Relaxed structures: Fm-3m Ir(111) on F-43m CdS(111)A

9 cells of Ir(111) on 4 of CdS(111)A, with [01-1] along [10-1]; the film is strained by +2.0% and +2.0% in the plane and −0.8% along its normal. The learned potential PET-MAD placed the film on the substrate, for up to three pairs of terminations. DFT then relaxed up to 6 Å on each side of the interface, with the rest of the substrate held and the rest of the film rigid, and the same atoms of each slab alone.

The interface (28 Cd, 54 Ir and 28 S atoms), relaxed in r2SCAN+rVV10:
110
Lattice="8.2902 0 0 -4.1451 7.1795 0 0 0 48" pbc="T T F"
S 4.142 2.344 6.56
S -2.031 6.013 6.563
S 2.023 6.007 6.561
Cd 4.143 0.003 7.514
Cd 2.458 3.814 7.556
Cd 5.827 3.816 7.55
Cd 4.139 6.735 7.552
S -0.002 0.014 10.043
S -2.066 3.585 10.043
S 2.059 3.585 10.046
S 4.142 0 10.079
Cd 2.086 1.189 10.885
Cd 6.199 1.188 10.884
Cd -0.005 4.804 10.885
Cd 4.142 4.788 10.904
S 2.072 1.197 13.427
S 6.218 1.197 13.427
S 0 4.786 13.427
S 4.145 4.786 13.427
Cd 0 2.393 14.273
Cd 4.145 2.393 14.273
Cd -2.073 5.983 14.273
Cd 2.072 5.983 14.273
S 0 2.393 16.811
S 4.145 2.393 16.811
S -2.073 5.983 16.811
S 2.072 5.983 16.811
Cd 0 0 17.657
Cd 4.145 0 17.657
Cd -2.073 3.59 17.657
Cd 2.072 3.59 17.657
S 0 0 20.195
S 4.145 0 20.195
S -2.073 3.59 20.195
S 2.072 3.59 20.195
Cd 2.072 1.197 21.042
Cd 6.218 1.197 21.042
Cd 0 4.786 21.042
Cd 4.145 4.786 21.042
S 2.072 1.197 23.58
S 6.218 1.197 23.58
S 0 4.786 23.58
S 4.145 4.786 23.58
Cd 0.001 2.393 24.29
Cd 2.072 5.984 24.444
Cd 4.148 2.389 24.453
Cd -2.068 5.983 24.455
S 0.004 2.388 26.825
S 4.157 2.334 26.977
S -2.021 5.999 26.981
S 2.032 6.007 26.964
Cd 0.007 0.117 27.843
Cd 1.975 3.526 27.828
Cd -1.95 3.517 27.875
Cd 0.01 7.17 28.061
S 4.136 4.78 29.078
Ir 1.38 1.583 30.573
Ir 4.136 1.562 30.578
Ir 6.894 1.582 30.566
Ir 2.674 3.936 30.557
Ir 5.589 3.939 30.577
Ir -0.007 3.987 30.566
Ir -1.369 6.386 30.578
Ir 1.339 6.393 30.58
Ir 4.134 6.465 30.559
Ir 1.368 0.002 32.741
Ir -0.018 2.39 32.738
Ir 2.743 2.384 32.741
Ir 5.51 2.379 32.74
Ir -1.389 4.787 32.739
Ir 1.375 4.778 32.743
Ir -0.013 7.173 32.739
Ir 2.755 7.168 32.744
Ir 4.132 4.78 32.776
Ir -0.022 0.801 34.922
Ir 2.742 0.797 34.932
Ir 5.498 0.794 34.931
Ir -1.41 3.194 34.921
Ir 1.355 3.188 34.922
Ir 4.118 3.181 34.918
Ir -2.78 5.592 34.918
Ir -0.023 5.59 34.931
Ir 2.724 5.593 34.922
Ir 1.366 1.59 37.133
Ir 4.129 1.59 37.133
Ir 6.892 1.59 37.133
Ir -0.016 3.984 37.133
Ir 2.747 3.984 37.133
Ir 5.511 3.984 37.133
Ir -1.398 6.377 37.133
Ir 1.366 6.377 37.133
Ir 4.129 6.377 37.133
Ir -0.014 2.389 39.317
Ir 2.749 2.389 39.317
Ir 5.513 2.389 39.317
Ir -1.396 4.783 39.317
Ir 1.367 4.783 39.317
Ir 4.131 4.783 39.317
Ir -2.778 7.176 39.317
Ir -0.014 7.176 39.317
Ir 2.749 7.176 39.317
Ir -0.013 0.795 41.45
Ir 2.75 0.795 41.45
Ir 5.514 0.795 41.45
Ir -1.395 3.188 41.45
Ir 1.369 3.188 41.45
Ir 4.132 3.188 41.45
Ir -2.777 5.582 41.45
Ir -0.013 5.582 41.45
Ir 2.75 5.582 41.45

The slab of F-43m CdS(111)A alone (28 Cd and 28 S atoms), relaxed in r2SCAN+rVV10:
56
Lattice="8.2902 0 0 -4.1451 7.1795 0 0 0 36" pbc="T T F"
S 4.142 2.344 6.538
S -2.031 6.013 6.541
S 2.023 6.007 6.538
Cd 4.143 0.003 7.492
Cd 2.458 3.814 7.533
Cd 5.827 3.816 7.527
Cd 4.139 6.735 7.529
S -0.002 0.014 10.021
S -2.066 3.585 10.02
S 2.059 3.585 10.023
S 4.142 0 10.057
Cd 2.086 1.189 10.863
Cd 6.199 1.188 10.861
Cd -0.005 4.804 10.862
Cd 4.142 4.788 10.881
S 2.072 1.197 13.404
S 6.218 1.197 13.404
S 0 4.786 13.404
S 4.145 4.786 13.404
Cd 0 2.393 14.25
Cd 4.145 2.393 14.25
Cd -2.073 5.983 14.25
Cd 2.072 5.983 14.25
S 0 2.393 16.788
S 4.145 2.393 16.788
S -2.073 5.983 16.788
S 2.072 5.983 16.788
Cd 0 0 17.634
Cd 4.145 0 17.634
Cd -2.073 3.59 17.634
Cd 2.072 3.59 17.634
S 0 0 20.173
S 4.145 0 20.173
S -2.073 3.59 20.173
S 2.072 3.59 20.173
Cd 2.072 1.197 21.019
Cd 6.218 1.197 21.019
Cd 0 4.786 21.019
Cd 4.145 4.786 21.019
S 2.072 1.197 23.557
S 6.218 1.197 23.557
S 0 4.786 23.557
S 4.145 4.786 23.557
Cd 4.144 2.4 24.297
Cd -2.079 5.978 24.302
Cd 2.079 5.978 24.299
Cd 0 2.392 24.701
S 4.149 2.407 26.806
S -2.069 5.983 26.81
S 2.084 5.984 26.808
Cd 4.152 0.007 26.977
S 0.003 2.395 27.384
Cd 2.285 3.713 27.985
Cd 6.012 3.714 27.987
Cd 4.152 6.94 27.982
S 4.148 4.792 29.462

The strained slab of Fm-3m Ir(111) alone (54 Ir atoms), relaxed in r2SCAN+rVV10:
54
Lattice="8.2902 0 0 -4.1451 7.1795 0 0 0 24" pbc="T T F"
Ir 1.37 1.587 6.583
Ir 4.134 1.587 6.583
Ir 6.897 1.587 6.583
Ir -0.011 3.98 6.583
Ir 2.752 3.98 6.583
Ir 5.516 3.98 6.583
Ir -1.393 6.373 6.583
Ir 1.37 6.373 6.583
Ir 4.134 6.373 6.583
Ir -0.022 2.39 8.721
Ir 2.742 2.39 8.721
Ir 5.505 2.39 8.721
Ir -1.403 4.784 8.721
Ir 1.36 4.784 8.721
Ir 4.123 4.784 8.721
Ir -2.785 7.177 8.721
Ir -0.022 7.177 8.721
Ir 2.742 7.177 8.721
Ir -0.032 0.801 10.902
Ir 2.731 0.801 10.902
Ir 5.495 0.801 10.902
Ir -1.414 3.194 10.902
Ir 1.349 3.194 10.902
Ir 4.113 3.194 10.902
Ir -2.796 5.587 10.902
Ir -0.032 5.587 10.902
Ir 2.731 5.587 10.902
Ir 1.366 1.589 13.111
Ir 4.129 1.589 13.111
Ir 6.893 1.589 13.111
Ir -0.016 3.982 13.111
Ir 2.748 3.982 13.111
Ir 5.511 3.982 13.111
Ir -1.397 6.375 13.111
Ir 1.366 6.375 13.111
Ir 4.129 6.375 13.111
Ir -0.014 2.388 15.295
Ir 2.75 2.388 15.295
Ir 5.513 2.388 15.295
Ir -1.396 4.781 15.295
Ir 1.368 4.781 15.295
Ir 4.131 4.781 15.295
Ir -2.777 7.174 15.295
Ir -0.014 7.174 15.295
Ir 2.749 7.174 15.295
Ir -0.013 0.794 17.428
Ir 2.75 0.794 17.428
Ir 5.514 0.794 17.428
Ir -1.395 3.187 17.428
Ir 1.369 3.187 17.428
Ir 4.132 3.187 17.428
Ir -2.776 5.58 17.428
Ir -0.013 5.58 17.428
Ir 2.751 5.58 17.428
